Relaxed surfaces of CdInSbTe (R3m)

Miller indices refer to the conventional cell with roughly a = 4.6 Å, c = 22.5 Å. A slab's termination, or an adsorbate's site, needn't be the most stable one. Unless it was free, the lattice is the bulk crystal's, which may come from another functional.

A (11-20) slab (7 Cd, 7 In, 7 Sb and 7 Te atoms), relaxed in r2SCAN+rVV10:
28
Lattice="7.9753 0 0 2.6584 7.5548 0 0 0 28.1936" pbc="T T F"
Sb 8.139 2.97 6.842
Te 5.314 6.532 7.011
Cd 0.289 0.35 7.739
In 5.684 3.86 7.774
In 9.186 3.694 9.361
Cd 6.54 7.478 9.377
Sb 3.864 2.723 9.535
Te 9.229 6.549 9.529
Cd 7.921 0.014 11.823
Sb 7.938 2.808 11.755
In 5.251 3.644 11.819
Te 5.25 6.501 11.764
Sb 3.901 2.741 14.097
In 9.233 3.696 14.097
Te 9.233 6.545 14.097
Cd 6.548 7.502 14.097
Cd 7.921 0.014 16.37
Sb 7.938 2.808 16.438
In 5.251 3.644 16.375
Te 5.25 6.501 16.429
Sb 3.864 2.723 18.658
Te 9.229 6.549 18.665
In 9.186 3.694 18.833
Cd 6.54 7.478 18.816
In 5.684 3.86 20.42
Cd 0.289 0.35 20.455
Te 5.314 6.532 21.182
Sb 8.139 2.97 21.352

A (01-18) slab (7 Cd, 7 In, 7 Sb and 7 Te atoms), relaxed in r2SCAN+rVV10 with the first 12 atoms held:
28
Lattice="4.6045 0 0 0 13.0442 0 0 0 28.309" pbc="T T F"
In 0 0.031 11.809
Te 2.302 4.931 11.822
Sb 2.302 11.47 11.845
Cd 0 6.604 11.881
Te 0 1.681 14.131
In 2.302 9.824 14.119
Cd 2.302 3.353 14.19
Sb 0 8.219 14.155
In 0 6.573 16.428
Te 2.302 11.474 16.441
Cd 0 0.102 16.5
Sb 2.302 4.969 16.464
Te 2.302 11.247 6.93
Sb 2.302 4.77 7.007
Cd 0 12.609 7.724
In 0 6.092 7.856
In 2.302 3.288 9.445
Cd 2.302 10.015 9.444
Sb 0 1.673 9.53
Te 0 8.278 9.573
Te 0 8.315 18.688
Sb 0 1.712 18.772
In 2.302 3.317 18.769
Cd 2.302 10.048 18.961
Cd 0 6.155 20.412
In 0 12.64 20.612
Te 2.302 4.816 21.205
Sb 2.302 11.299 21.454

A (10-14) slab (10 Cd, 10 In, 10 Sb and 10 Te atoms), relaxed in r2SCAN+rVV10 with the first 20 atoms held:
40
Lattice="9.2091 0 0 0 9.2381 0 0 0 30.7358" pbc="T T F"
Te 0 2.257 12.123
Te 4.605 2.257 12.123
Sb 0 6.899 12.107
Sb 4.605 6.899 12.107
Cd 0 4.619 13.712
Cd 4.605 4.619 13.712
In 0 9.165 13.763
In 4.605 9.165 13.763
Te 2.302 4.552 15.384
Te 6.907 4.552 15.384
Sb 2.302 9.194 15.368
Sb 6.907 9.194 15.368
In 2.302 2.222 17.024
In 6.907 2.222 17.024
Cd 2.302 6.914 16.973
Cd 6.907 6.914 16.973
Sb 0 2.251 18.629
Sb 4.605 2.251 18.629
Te 0 6.847 18.645
Te 4.605 6.847 18.645
In 4.604 4.608 8.585
Sb 1.921 4.628 8.658
Sb 7.288 4.625 8.658
Cd 0.001 0.022 8.788
Te 2.632 9.209 8.841
Te 6.578 9.204 8.843
Cd 2.319 2.426 10.418
Cd 6.89 2.423 10.418
In 2.313 6.811 10.48
In 6.896 6.808 10.481
Cd 4.744 9.217 20.239
Cd 9.06 9.217 20.238
In 4.717 4.504 20.319
In 9.103 4.503 20.319
Te 2.297 0.255 21.914
Sb 2.306 4.204 21.952
In 2.303 6.854 21.956
Te 6.902 8.765 22.043
Sb 6.91 4.88 22.089
Cd 6.909 2.201 22.173

A (01-15) slab (5 Cd, 5 In, 5 Sb and 5 Te atoms), relaxed in r2SCAN+rVV10 with the first 8 atoms held:
20
Lattice="4.6045 0 0 2.3023 10.062 0 0 0 28.2374" pbc="T T F"
Cd 4.605 9.615 11.739
Te 2.302 7.973 12.065
In 4.605 3.201 13.178
Sb 2.302 1.647 13.581
Cd 2.302 6.981 14.733
Te 4.605 5.339 15.059
In 2.302 0.567 16.172
Sb 2.302 9.075 16.575
Sb 2.302 6.542 7.274
In 4.605 8.023 7.705
Te 2.302 0.501 8.912
Cd 4.605 2.06 9.291
In 2.302 5.933 10.078
Sb 4.605 4.416 10.62
Te 2.302 2.83 17.866
Cd 4.605 4.585 17.916
In 2.302 7.886 19.224
Sb 4.605 6.413 19.942
Cd 2.302 1.098 20.05
Te 4.605 0.026 21.111
